Relaxed structures: amorphous SiO2/HfO2 with an oxide layer of 75% Nb and 25% In

Each slab has the added oxide between SiO2 below and HfO2 above. Learned potentials melted, quenched and relaxed it. DFT then relaxed only its middle, for up to 12 steps.

A slab (Hf24In2Nb6O114Si24), relaxed in r2SCAN:
170
Lattice="10.5 0 0 0 10.5 0 0 0 30" pbc="T T F"
O 4.412 6.795 5.46
O 7.144 5.593 5.561
O 6.762 8.245 5.599
O 9.366 8.758 5.608
O 7.743 0.365 5.793
O 1.712 7.989 5.79
O 9.973 4.476 6.042
O 1.966 5.513 5.995
Si 6.051 6.814 5.974
Si 2.872 6.86 6.18
Si 7.913 9.271 6.188
O 7.751 3.126 6.338
Si 8.308 4.665 6.364
Si 0.274 8.526 6.428
O 5.55 1.588 6.469
Si 7.18 1.645 6.668
Si 0.908 4.649 6.901
O 0.64 10.018 6.919
O 3.124 0.401 7.02
O 1.903 3.441 7.424
Si 4.538 0.977 7.587
O 5.881 6.712 7.586
O 10.245 7.582 7.627
O 8.402 5.485 7.762
O 3.268 7.054 7.758
O 7.734 9.245 7.837
Si 1.796 0.036 7.89
O 4.245 4.676 7.962
O 7.498 1.3 8.246
O 0.429 5.288 8.334
Si 4.544 6.226 8.344
Si 3.195 3.532 8.436
Si 9.655 6.299 8.412
O 5.365 10.351 8.437
O 4.045 2.17 8.545
O 1.057 1.199 8.784
Si 6.973 10.341 8.795
O 2.264 9.379 8.935
O 2.606 3.823 9.917
O 4.868 6.299 9.929
O 9.38 6.575 9.944
Si 0.406 0.993 10.272
O 0.018 9.842 10.321
O 7.273 10.209 10.346
O 6.836 4.528 10.468
Si 1.673 9.55 10.479
O 9.8 2.093 10.642
O 1.85 0.595 11.074
Si 5.612 5.391 11.092
In 8.177 3.198 11.212
Si 2.941 4.263 11.425
O 2.211 8.36 11.41
Si 9.271 6.849 11.505
O 2.28 5.717 11.645
O 8.338 8.127 11.638
O 4.527 4.325 11.663
Si 7.523 9.497 11.771
O 8.679 5.535 12.238
O 5.893 6.437 12.314
O 0.151 7.092 12.277
Si 1.76 7.079 12.306
O 6.105 9.091 12.414
O 2.349 3.192 12.5
O 8.33 0.057 12.682
O 7.751 3.395 13.225
O 0.149 1.08 13.327
Si 5.939 7.727 13.298
O 10.276 3.885 13.38
Si 8.814 4.553 13.572
Si 9.502 0.044 13.81
Nb 1.175 2.649 13.843
O 2.213 7.155 13.842
O 9.881 8.954 14.107
O 4.612 7.999 14.188
O 7.252 7.615 14.268
O 8.802 5.474 14.916
Si 3.445 7.103 14.906
O 2.13 1.611 15.045
O 4.137 5.648 15.055
Nb 9.065 7.572 15.121
O 9.001 0.52 15.245
O 1.279 3.909 15.479
O 4.395 2.896 15.869
O 5.507 10.36 15.89
O 10.44 6.855 16.123
O 9.318 3.111 16.303
O 2.839 7.567 16.359
O 8.259 8.483 16.539
Hf 4.996 4.868 16.642
Hf 10.219 4.822 16.741
Nb 5.374 1.595 16.816
Hf 2.304 2.639 16.759
O 5.609 7.409 16.783
Nb 6.425 8.966 16.828
Hf 9.366 1.304 16.962
O 6.505 3.505 16.97
O 7.269 0.942 17.259
O 3.697 1.01 17.469
O 0.905 1.16 17.502
O 3.291 4.431 17.533
O 0.782 3.618 18.069
O 8.804 5.316 18.184
Hf 2.128 7.662 18.206
O 5.827 5.434 18.497
O 0.812 6.073 18.605
O 0.88 9.2 18.645
O 8.959 10.176 18.564
O 6.274 9.555 18.661
O 8.557 2.322 18.82
Hf 7.355 4.099 18.826
O 5.67 2.117 18.872
O 3.351 9.118 18.922
Hf 2.176 0.355 18.964
O 2.777 2.468 19.21
Nb 7.463 0.643 19.294
Hf 2.189 4.548 19.275
O 3.265 6.405 19.41
O 8.804 7.7 20.05
Hf 9.858 6.074 20.154
Hf 10.006 9.286 20.198
Hf 9.958 2.526 20.348
Hf 4.981 5.814 20.286
In 4.871 9.336 20.285
Nb 4.44 2.346 20.364
O 3.625 0.646 20.539
O 0.834 0.71 20.532
O 8.831 4.219 20.453
O 8.748 0.729 20.742
O 0.849 4.084 20.748
O 3.694 4.143 20.659
O 6.174 4.051 20.669
O 6.144 0.62 20.775
O 5.832 7.55 20.754
O 0.76 7.616 20.766
O 4.896 2.373 22.401
O 10.15 2.372 22.376
O 4.895 5.872 22.399
O 10.148 5.87 22.376
O 4.895 9.371 22.4
O 10.148 9.371 22.376
O 2.178 2.365 22.586
O 7.423 2.374 22.584
O 2.177 5.867 22.583
O 7.422 5.871 22.585
O 2.178 9.367 22.586
O 7.42 9.373 22.587
Hf 1.063 0.616 22.864
Hf 6.308 0.623 22.881
Hf 1.063 4.116 22.861
Hf 6.308 4.122 22.882
Hf 1.062 7.617 22.862
Hf 6.308 7.621 22.882
Hf 3.643 2.365 23.983
Hf 8.9 2.371 23.964
Hf 3.642 5.866 23.981
Hf 8.9 5.87 23.964
Hf 3.643 9.366 23.983
Hf 8.899 9.37 23.964
O 10.191 0.621 24.332
O 10.194 4.118 24.332
O 10.192 7.621 24.331
O 2.495 0.616 24.404
O 4.938 0.62 24.356
O 7.752 0.624 24.399
O 2.495 4.116 24.399
O 4.939 4.12 24.358
O 7.753 4.123 24.4
O 2.495 7.615 24.4
O 4.939 7.617 24.357
O 7.753 7.621 24.398

A slab (Hf24In2Nb6O114Si24), relaxed in r2SCAN:
170
Lattice="10.5 0 0 0 10.5 0 0 0 29" pbc="T T F"
O 4.008 6.889 5.097
O 0.987 2.714 5.235
O 1.86 5.415 5.223
O 1.375 8.033 5.28
O 0.278 0.039 5.427
O 5.607 4.732 5.467
O 6.736 7.254 5.481
O 9.162 8.438 5.635
Si 2.464 6.873 5.693
O 5.872 1.86 5.818
Si 5.41 6.345 5.791
Si 0.933 4.253 5.856
Si 0.179 8.973 5.934
O 9.908 4.815 5.962
Si 1.073 1.298 6.086
O 6.916 9.828 6.08
O 2.594 0.757 6.307
Si 6.163 3.413 6.284
O 7.766 3.491 6.303
Si 7.649 8.38 6.272
Si 6.219 0.589 6.815
Si 8.824 4.387 7.102
O 2.664 7.051 7.313
O 1.383 4.031 7.386
O 5.21 6.527 7.389
O 4.829 0.07 7.511
O 0.377 8.959 7.532
O 0.527 1.597 7.616
Si 3.307 0.58 7.762
O 5.564 3.476 7.785
O 8.032 5.595 7.782
O 7.292 1.156 7.927
O 7.77 8.082 7.883
Si 3.836 6.4 8.24
O 9.531 3.603 8.342
O 3.392 2.081 8.385
Si 0.557 3.048 8.364
O 3.46 4.846 8.363
Si 4.21 3.451 8.648
O 2.446 10.055 8.725
Si 7.937 6.793 8.82
Si 0.752 9.614 8.934
O 9.764 10.435 9.234
Si 8.251 0.69 9.304
O 9.386 6.88 9.463
O 4.149 7.188 9.611
O 1.259 3.134 9.797
O 6.753 6.562 9.888
O 0.866 8.466 10.086
O 8.636 2.03 10.181
O 4.62 3.506 10.215
O 7.217 10.3 10.236
O 1.022 5.772 10.469
Si 0.072 7.099 10.499
Si 5.391 6.994 10.662
Si 1.202 4.246 11.001
O 5.758 8.374 11.432
Si 9.182 2.565 11.614
Si 4.264 4.257 11.602
O 4.85 5.794 11.624
Si 6.524 9.798 11.63
O 10.331 3.724 11.737
O 2.625 4.205 11.79
O 9.84 7.223 11.912
O 5.392 0.353 12.193
O 9.851 1.222 12.341
O 7.867 3.179 12.36
O 7.744 9.703 12.737
O 5.057 3.462 12.765
Si 10.138 7.334 13.493
Nb 9.235 0.017 13.632
Si 4.611 0.597 13.616
O 0.961 6.36 13.687
O 10.337 8.967 13.674
Nb 6.673 3.199 13.834
O 3.274 1.474 13.921
O 8.012 1.446 14.199
O 6.448 5.078 14.178
O 4.354 9.592 14.241
O 8.904 6.896 14.378
O 5.584 1.622 14.506
O 3.139 4.438 15.104
O 8.152 3.589 15.253
Nb 1.57 5.71 15.372
O 9.875 0.457 15.499
In 4.799 5.671 15.453
O 3.289 7.215 15.5
In 7.928 5.71 15.612
O 1.85 10.105 15.627
Hf 3.799 2.43 15.657
O 0.559 4.237 15.857
Nb 3.406 9.157 15.863
Nb 8.512 1.808 16.093
O 5.422 3.617 16.11
O 0.6 7.094 16.135
O 6.226 7.045 16.168
O 4.232 0.37 16.503
O 7.225 0.587 16.501
O 2.442 2.432 17.232
Hf 0.79 0.007 17.323
O 10.135 1.868 17.609
O 7.803 2.752 17.645
O 2.027 5.516 17.645
O 2.065 8.771 17.64
O 7.326 5.478 17.696
O 4.596 8.725 17.655
O 9.994 9.054 17.825
Hf 5.812 0.055 17.884
Hf 0.781 3.777 17.902
O 9.997 5.462 17.945
O 4.768 5.561 17.873
O 7.077 8.867 17.929
O 5.082 2.007 18.142
Hf 0.676 7.212 18.14
Nb 6.081 7.201 18.131
Hf 6.025 3.802 18.183
O 2.103 0.363 18.966
Hf 3.342 1.988 19.219
O 7.375 0.425 19.279
Hf 3.295 5.476 19.314
Hf 3.26 8.96 19.31
Hf 8.593 9.142 19.331
Hf 8.692 2.002 19.357
O 2.152 3.692 19.446
Hf 8.593 5.408 19.374
O 7.354 7.105 19.566
O 2.141 7.203 19.622
O 4.589 0.08 19.707
O 9.989 3.668 19.703
O 4.704 7.3 19.72
O 9.846 0.268 19.811
O 4.641 3.838 19.778
O 7.374 3.784 19.757
O 9.86 7.311 19.768
O 3.507 1.994 21.442
O 8.758 1.998 21.43
O 3.507 5.494 21.442
O 8.761 5.5 21.427
O 3.503 9.001 21.442
O 8.757 9.008 21.427
O 0.789 1.999 21.633
O 6.035 1.996 21.636
O 0.789 5.496 21.629
O 6.035 5.499 21.628
O 0.786 9 21.635
O 6.033 8.999 21.629
Hf 4.919 0.247 21.925
Hf 10.173 0.25 21.915
Hf 4.922 3.746 21.922
Hf 10.175 3.746 21.913
Hf 4.921 7.248 21.922
Hf 10.176 7.248 21.911
Hf 2.259 1.995 23.028
Hf 7.513 1.996 23.018
Hf 2.258 5.493 23.026
Hf 7.511 5.499 23.012
Hf 2.257 8.997 23.028
Hf 7.51 8.999 23.014
O 1.111 0.248 23.449
O 3.555 0.246 23.403
O 6.365 0.245 23.447
O 8.806 0.25 23.391
O 1.111 3.748 23.449
O 3.555 3.743 23.398
O 8.806 3.749 23.383
O 6.366 3.751 23.443
O 1.113 7.245 23.444
O 3.556 7.246 23.398
O 6.367 7.249 23.442
O 8.808 7.251 23.38

A slab (Hf24In2Nb6O114Si24), relaxed in r2SCAN:
170
Lattice="10.5 0 0 0 10.5 0 0 0 30" pbc="T T F"
O 7.545 0.778 5.377
O 10.329 0.141 5.493
O 1.851 8.677 5.605
O 4.796 1.503 5.721
O 2.401 5.958 5.823
O 2.276 0.732 5.871
O 6.737 3.185 5.889
Si 8.825 0.057 6.105
Si 6.364 1.635 6.134
O 4.416 7.71 6.106
O 8.548 8.969 6.1
Si 1.202 10.078 6.198
O 6.147 5.694 6.301
Si 2.773 7.508 6.258
O 2.776 3.269 6.381
Si 3.366 1.736 6.488
O 0.393 4.509 6.837
Si 2.027 4.667 6.791
Si 6.69 4.343 7.001
O 9.346 6.672 7.042
Si 5.548 6.995 7.062
Si 8.456 7.984 7.366
O 8.212 4.478 7.544
O 8.913 0.657 7.638
O 6.854 7.806 7.574
O 6.475 1.238 7.716
Si 9.656 5.201 7.652
O 0.888 9.844 7.789
O 2.497 7.604 7.858
O 3.584 1.217 8.003
O 5.593 3.934 8.144
O 2.55 5.073 8.279
O 4.798 6.534 8.423
Si 7.773 1.135 8.7
O 9.142 8.653 8.671
Si 3.217 6.475 8.769
Si 0.05 9.358 9.091
O 10.115 5.268 9.2
O 8.24 2.533 9.373
Si 3.928 1.051 9.551
Si 5.298 3.679 9.722
O 5.134 2.072 9.946
O 7.425 0.198 9.975
O 0.842 8.265 9.999
O 4.381 10.085 10.122
O 10.276 0.069 10.152
O 2.56 1.419 10.349
O 3.08 6.815 10.301
O 3.926 4.234 10.357
O 6.604 4.298 10.474
Si 7.856 3.304 10.763
Si 10.361 5.026 10.777
O 1.358 4.481 11.079
O 9.187 4.033 11.309
O 10.194 6.442 11.542
Si 0.562 7.797 11.532
Si 7.322 0.613 11.56
Si 2.885 4.268 11.62
Si 4.588 9.801 11.731
Si 10.205 0.017 11.787
O 7.215 2.217 11.773
Si 3.31 7.048 11.876
Si 2.422 1.373 11.971
O 4.429 8.213 12.091
O 6.076 10.288 12.177
O 8.728 0.355 12.311
O 10.332 8.993 12.311
O 0.892 0.976 12.357
O 1.906 7.62 12.395
O 3.464 0.222 12.492
O 2.855 2.87 12.462
O 3.453 5.543 12.489
O 8.924 6.904 14.621
O 0.972 5.546 15.141
O 5.562 5.02 15.193
O 1.644 8.2 15.191
Nb 0.034 7.109 15.474
In 7.428 5.978 15.731
O 8.529 4.278 16.131
O 9.048 1.073 16.317
O 3.232 3.461 16.319
O 7.38 8.471 16.292
O 2.451 0.465 16.35
O 3.984 8.727 16.463
O 10.202 8.956 16.516
O 0.787 2.866 16.575
Nb 2.18 9.142 16.715
Nb 4.759 4.594 16.755
Nb 8.599 9.876 16.92
O 6.565 0.224 17.031
Hf 1.357 4.798 16.995
Hf 9.253 2.9 17.19
O 5.824 3.008 17.187
O 3.125 5.851 17.177
O 6.062 6.285 17.29
O 10.444 6.446 17.265
Hf 5.678 8.703 17.408
Nb 2.402 2.029 17.484
Nb 6.045 1.508 18.354
O 10.336 4.213 18.477
O 1.773 8.688 18.497
O 1.168 1.108 18.572
O 4.047 1.903 18.613
O 7.952 2.189 18.666
O 2.233 3.734 18.69
O 8.482 9.893 18.752
O 7.946 7.366 18.931
O 4.842 7.592 18.949
O 5.169 10.085 18.882
O 4.788 4.728 18.978
O 7.939 4.808 19.043
Hf 9.578 6.108 19.181
In 3.205 6.197 19.261
Hf 6.379 6.09 19.467
O 1.144 6.152 19.666
O 6.076 2.3 20.232
Hf 4.231 3.256 20.441
Hf 1.045 4.014 20.393
Hf 1.003 0.96 20.532
Hf 8.034 3.374 20.469
Hf 8.12 8.809 20.493
O 10.119 2.434 20.576
O 9.828 7.604 20.582
Hf 1.282 8.278 20.582
Hf 4.783 8.918 20.554
O 2.456 2.346 20.826
O 3.115 7.577 20.829
O 6.39 7.587 20.866
O 2.576 10.061 20.94
O 6.438 4.733 21.039
O 2.96 4.819 21.009
O 9.687 4.89 20.964
O 10.096 10.059 20.985
O 6.492 10.064 21.064
O 4.615 3.602 22.648
O 8.117 3.604 22.646
O 1.107 8.854 22.643
O 4.616 8.852 22.643
O 8.126 8.854 22.643
O 1.113 3.602 22.65
O 1.114 0.881 22.837
O 4.615 0.877 22.839
O 8.117 0.88 22.834
O 1.112 6.128 22.839
O 4.613 6.127 22.84
O 8.114 6.13 22.835
Hf 2.861 5.013 23.133
Hf 6.364 5.014 23.13
Hf 9.862 5.011 23.131
Hf 2.862 10.266 23.126
Hf 6.367 10.265 23.125
Hf 9.865 10.261 23.128
Hf 1.114 2.347 24.232
Hf 4.615 2.349 24.23
Hf 8.117 2.347 24.228
Hf 1.111 7.601 24.227
Hf 4.614 7.599 24.226
Hf 8.116 7.599 24.226
O 2.864 3.642 24.605
O 6.366 3.641 24.601
O 9.86 3.639 24.604
O 2.86 8.893 24.594
O 6.367 8.892 24.595
O 9.865 8.891 24.606
O 2.864 1.201 24.654
O 6.366 1.2 24.653
O 9.864 1.196 24.655
O 9.861 6.448 24.655
O 2.863 6.453 24.655
O 6.364 6.452 24.653

A slab (Hf24In2Nb6O114Si24), relaxed in r2SCAN:
170
Lattice="10.5 0 0 0 10.5 0 0 0 29" pbc="T T F"
O 6.318 6.711 5.045
O 3.939 5.173 5.067
O 8.316 8.392 5.223
O 1.421 1.264 5.298
O 9.181 1.003 5.365
O 1.202 4.577 5.363
O 3.978 0.631 5.499
O 5.67 9.144 5.531
O 0.269 9.429 5.499
O 8.992 4.563 5.561
O 10.44 6.802 5.571
O 6.534 1.057 5.723
Si 5.37 5.598 5.736
Si 6.825 8.054 5.806
Si 0.126 0.5 5.882
O 6.305 4.277 5.893
Si 9.786 8.22 5.929
Si 2.709 4.539 5.955
Si 10.389 5.257 6.044
Si 5.329 0.082 6.174
Si 2.78 1.459 6.168
O 3.137 3.019 6.252
Si 7.97 1.132 6.446
Si 7.769 4.099 6.551
O 8.038 2.604 7.081
O 4.993 6.322 7.137
O 2.613 5.385 7.339
O 7.034 8.044 7.435
O 0.086 0.824 7.494
O 9.595 8.329 7.545
O 8.042 10.459 7.558
O 2.591 0.856 7.669
O 10.423 5.112 7.678
O 5.168 0.045 7.797
O 7.86 4.992 7.901
Si 8.206 8.943 8.123
Si 3.793 6.082 8.18
Si 1.27 0.757 8.595
O 3.057 7.49 8.627
Si 9.235 4.966 8.77
O 1.442 9.71 9.102
Si 4.935 0.211 9.389
O 9.433 3.52 9.503
O 4.264 5.371 9.555
Si 2.631 8.705 9.596
O 1.073 1.828 9.724
O 8.397 9.231 9.702
O 4.302 1.617 9.89
O 3.982 9.533 9.888
O 8.999 6.034 9.954
O 6.304 0.091 10.22
Si 7.811 10.407 10.699
O 8.447 1.419 10.805
O 6.469 5.819 10.903
Si 9.131 2.912 10.974
Si 4.96 5.221 11.03
O 2.094 8.233 11.049
Si 8.037 5.705 11.245
Si 1.288 1.841 11.335
O 5.095 3.633 11.346
Si 4.166 2.321 11.354
O 2.607 2.733 11.55
O 8.335 4.148 11.722
O 1.381 0.287 11.765
O 10.482 2.642 11.865
Si 1.422 9.211 12.146
O 7.973 9.65 12.128
O 4.138 5.902 12.242
O 8.413 6.902 12.263
O 10.42 8.674 12.361
O 4.54 1.385 12.613
Si 8.865 8.397 12.669
O 2.332 9.078 13.5
O 2.196 1.694 14.072
In 4.233 5.723 14.239
O 8.695 8.438 14.273
Nb 4.264 1.118 14.523
O 9.752 1.655 14.534
O 6.026 0.529 14.684
O 0.975 4.476 14.654
O 6.21 5.292 14.73
Nb 0.839 2.54 14.982
In 7.874 1.217 15.187
O 0.792 7.314 15.293
Nb 2.268 8.73 15.374
O 4.422 2.599 15.469
O 3.568 7.309 15.468
O 0.629 9.782 15.575
Nb 9.748 8.526 15.816
O 3.485 10.267 15.872
O 7.363 2.965 16.202
O 4.015 4.901 16.197
Nb 0.164 5.347 16.197
O 8.566 10.071 16.317
O 9.889 3.685 16.413
Nb 6.268 4.534 16.422
O 9.16 6.675 16.399
O 1.777 2.383 16.584
O 1.691 5.503 17.243
O 2.261 8.523 17.415
Hf 3.374 3.305 17.466
Hf 3.604 6.649 17.59
O 7.704 4.996 17.717
O 5.596 6.122 17.657
O 5.433 3.487 17.88
O 10.067 8.541 17.89
O 9.942 1.511 18.043
O 4.732 8.465 17.989
O 4.136 1.467 18.093
Hf 3.577 10.065 18.082
Hf 8.766 3.292 18.347
Hf 8.748 10.315 18.317
O 10.075 5.125 18.429
O 7.343 1.132 18.467
Hf 8.655 6.76 18.54
O 7.616 8.652 18.608
O 3.46 4.966 18.756
O 1.935 3.099 19.116
O 1.981 10.341 19.324
O 2.07 6.946 19.446
Hf 5.734 1.8 19.464
Hf 5.769 4.973 19.477
Hf 1.361 5.055 19.49
Hf 0.873 8.517 19.487
Hf 0.751 1.558 19.57
Hf 5.927 8.254 19.609
O 7.215 3.383 19.677
O 7.19 6.515 19.837
O 4.934 10.242 19.87
O 9.967 3.146 20.036
O 9.966 7.056 20.047
O 9.958 10.242 20.011
O 4.684 6.764 20.079
O 4.639 3.299 20.173
O 0.661 1.526 21.669
O 5.912 1.527 21.671
O 0.662 5.035 21.667
O 5.912 5.032 21.671
O 0.664 8.533 21.668
O 5.913 8.533 21.671
O 3.385 1.536 21.865
O 8.634 1.537 21.865
O 3.385 5.035 21.866
O 8.633 5.036 21.863
O 3.385 8.535 21.864
O 8.636 8.534 21.864
Hf 4.499 3.286 22.157
Hf 9.748 3.287 22.154
Hf 4.5 6.787 22.154
Hf 9.75 6.786 22.152
Hf 4.5 10.285 22.154
Hf 9.75 10.286 22.152
Hf 1.914 1.533 23.253
Hf 7.165 1.533 23.255
Hf 1.913 5.035 23.253
Hf 7.165 5.035 23.255
Hf 1.914 8.534 23.253
Hf 7.166 8.534 23.255
O 0.622 3.287 23.623
O 5.871 3.285 23.629
O 0.621 6.787 23.625
O 5.871 6.789 23.627
O 0.621 10.285 23.625
O 5.872 10.286 23.627
O 3.062 3.285 23.681
O 8.313 3.286 23.681
O 3.062 6.784 23.679
O 8.313 6.783 23.679
O 3.062 10.285 23.678
O 8.313 10.284 23.677

A slab (Hf24In2Nb6O114Si24), relaxed in r2SCAN:
170
Lattice="10.5 0 0 0 10.5 0 0 0 30" pbc="T T F"
O 1.486 5.811 5.318
O 1.448 0.438 5.612
O 2.027 2.975 5.574
O 0.643 8.482 5.674
O 9.312 0.175 5.993
O 3.98 1.221 5.989
Si 1.259 4.335 6.031
O 10.128 4.132 6.071
O 6.756 0.891 6.155
Si 1.515 7.2 6.227
O 5.111 9.277 6.236
Si 0.287 9.986 6.234
Si 2.407 1.551 6.308
O 3.102 7.544 6.441
Si 5.26 0.381 6.56
Si 8.188 0.898 6.967
Si 4.492 8.036 7.119
O 7.865 5.227 7.247
O 8.543 2.497 7.293
Si 9.067 4.085 7.326
O 5.612 6.841 7.314
O 1.867 4.511 7.534
O 0.76 6.857 7.633
O 2.063 1.444 7.938
O 0.387 9.993 7.857
Si 6.961 6.324 8.113
O 5.217 0.581 8.161
O 8.077 10.421 8.312
Si 0.943 5.465 8.454
O 7.754 7.709 8.546
O 10.018 4.666 8.577
O 4.125 8.691 8.576
Si 0.948 0.635 8.858
Si 7.74 9.157 9.264
Si 4.861 9.972 9.269
O 10.375 1.737 9.441
O 6.649 5.451 9.468
O 1.582 5.878 9.826
O 6.265 9.407 9.883
O 8.142 3.171 9.956
O 1.47 10.36 10.165
O 4.097 0.099 10.513
O 8.825 9.145 10.457
Si 9.398 2.338 10.606
Si 7.353 4.473 10.558
Si 1.853 6.453 11.306
O 8.446 5.335 11.402
O 1.816 8.087 11.44
O 8.778 1.102 11.462
O 6.172 3.862 11.497
O 10.145 3.382 11.628
O 3.301 5.913 11.643
Si 1.448 9.643 11.617
Si 8.959 10.025 11.814
Si 4.11 0.375 12.101
O 0.563 5.877 12.128
Si 9.795 4.883 12.21
O 4.474 1.935 12.324
O 10.494 9.822 12.329
O 2.568 10.472 12.547
Si 5.585 3.031 12.768
O 7.816 9.532 12.85
O 5.164 9.958 12.9
In 4.63 6.021 13.107
O 6.06 7.449 13.114
Si 6.379 8.992 13.409
O 6.737 2.264 13.669
O 5.06 4.141 13.811
O 9.387 4.948 13.781
O 3.058 6.36 14.437
O 1.597 9 14.657
O 2.598 1.961 15.028
O 1.036 4.235 14.963
Si 10.256 5.23 15.139
O 6.453 9.148 15.054
O 0.046 1.068 15.22
Nb 1.671 0.277 15.313
Nb 6.774 2.876 15.497
O 0.143 6.802 15.473
Nb 2.348 7.476 15.614
Si 1.99 3.264 15.828
O 6.69 4.654 16.033
O 3.958 8.455 16.012
O 3.266 4.194 16.208
O 9.34 4.707 16.346
O 8.135 2.144 16.498
O 5.307 2.579 16.539
Nb 5.827 8.139 16.524
O 7.537 7.181 16.79
O 9.367 9.917 16.911
O 5.017 6.345 16.986
In 9.601 7.935 17.149
O 1.716 10.351 17.076
Hf 9.854 1.203 17.164
O 1.231 2.758 17.185
Nb 4.801 4.514 17.185
O 2.081 6.619 17.247
Hf 8.057 5.323 17.661
O 5.934 9.205 18.001
O 6.303 4.405 18.587
O 9.418 6.41 18.665
O 3.706 4.336 18.816
O 0.558 8.338 18.829
O 8.415 1.081 19.027
O 0.48 1.165 18.971
O 8.789 3.945 18.998
O 8.274 8.664 18.997
O 3.064 1.186 19.117
O 5.925 1.181 19.17
Hf 1.762 6.668 19.239
O 3.129 8.296 19.168
Hf 1.775 2.888 19.304
O 1.07 4.766 19.268
Hf 1.821 9.972 19.341
Nb 7.097 10.032 19.437
Hf 7.145 2.786 19.529
O 5.555 6.491 20.364
Hf 9.856 4.869 20.532
Hf 9.561 8.06 20.521
Hf 4.391 1.229 20.597
Hf 4.584 4.776 20.63
Hf 9.753 1.16 20.675
Hf 4.422 8.064 20.667
O 5.655 9.711 20.671
O 0.332 2.911 20.773
O 5.612 3.034 20.836
O 0.461 6.632 20.84
O 0.331 9.895 20.783
O 3.075 2.934 21.01
O 3.084 6.335 20.967
O 8.272 2.727 21.145
O 8.44 6.383 21.105
O 3.092 10.004 21.064
O 8.236 10.01 21.085
O 4.223 1.163 22.726
O 9.47 1.172 22.714
O 4.227 4.665 22.724
O 9.472 4.669 22.718
O 4.227 8.157 22.729
O 9.474 8.166 22.719
O 1.696 1.158 22.91
O 6.943 1.172 22.918
O 1.697 4.657 22.912
O 6.945 4.674 22.923
O 1.701 8.156 22.917
O 6.945 8.169 22.921
Hf 2.813 2.909 23.203
Hf 8.058 2.922 23.203
Hf 2.815 6.405 23.207
Hf 8.06 6.421 23.207
Hf 2.813 9.909 23.209
Hf 8.058 9.921 23.201
Hf 0.223 1.16 24.298
Hf 5.474 1.167 24.312
Hf 0.224 4.658 24.302
Hf 5.474 4.668 24.314
Hf 0.225 8.158 24.303
Hf 5.476 8.165 24.316
O 1.372 2.906 24.725
O 4.18 2.917 24.681
O 6.623 2.919 24.734
O 9.431 2.917 24.674
O 1.369 6.405 24.726
O 4.177 6.409 24.689
O 6.622 6.421 24.74
O 9.429 6.416 24.68
O 1.368 9.908 24.726
O 4.177 9.915 24.687
O 6.62 9.919 24.731
O 9.427 9.921 24.672
